Relaxed point defects in Ga3Ir2Ta10 (Pnnm)

Each is one defect in a periodic cell, named by the atoms that it adds and removes. Nearby atoms may have rearranged, and its site needn't be the most stable one. Unless it was free, the lattice is the bulk crystal's, which may come from another functional.

One Ga vacancy (Ga11Ir8Ta40), relaxed in r2SCAN:
59
Lattice="0 0 -10.2978 0 9.8141 5.1489 9.8717 0 -5.1489" pbc="T T T"
Ta 6.174 0.342 -12.867
Ta 8.827 1.036 -12.857
Ta 9.515 3.625 -12.874
Ta 6.729 3.109 -11.579
Ga 7.299 0.657 -10.298
Ta 4.58 1.283 -10.298
Ir 9.204 2.568 -10.298
Ta 3.901 3.874 -10.298
Ta 8.626 5.261 -10.298
Ta 1.739 1.803 -9.005
Ta 6.729 3.109 -9.016
Ta 8.133 8.011 -9.005
Ta 6.174 0.342 -7.728
Ta 8.827 1.036 -7.739
Ir 4.251 2.347 -7.73
Ta 9.515 3.625 -7.722
Ga 2.363 4.254 -7.721
Ga 4.936 4.907 -7.716
Ga 7.509 5.56 -7.721
Ir 5.62 7.467 -7.73
Ta 1.8 1.802 -6.443
Ta 6.736 3.095 -6.428
Ta 3.136 6.719 -6.428
Ta 8.072 8.012 -6.443
Ga 0 0 -5.149
Ga 7.386 0.628 -5.149
Ta 4.601 1.277 -5.149
Ir 9.223 2.451 -5.149
Ta 3.904 3.883 -5.149
Ta 1.243 4.585 -5.149
Ta 8.629 5.229 -5.149
Ta 5.968 5.931 -5.149
Ir 0.648 7.363 -5.149
Ta 5.27 8.537 -5.149
Ga 2.486 9.186 -5.149
Ta 1.8 1.802 -3.855
Ta 6.736 3.095 -3.87
Ta 3.136 6.719 -3.87
Ta 8.072 8.012 -3.855
Ir 4.251 2.347 -2.568
Ga 2.363 4.254 -2.576
Ga 4.936 4.907 -2.582
Ga 7.509 5.56 -2.576
Ta 0.357 6.189 -2.576
Ir 5.62 7.467 -2.568
Ta 1.045 8.778 -2.559
Ta 3.698 9.472 -2.569
Ta 1.739 1.803 -1.292
Ta 3.142 6.705 -1.282
Ta 8.133 8.011 -1.292
Ta 1.245 4.553 0
Ta 5.971 5.94 0
Ir 0.667 7.246 0
Ta 5.292 8.531 0
Ga 2.573 9.157 0
Ta 3.142 6.705 1.282
Ta 0.357 6.189 2.576
Ta 1.045 8.778 2.559
Ta 3.698 9.472 2.569
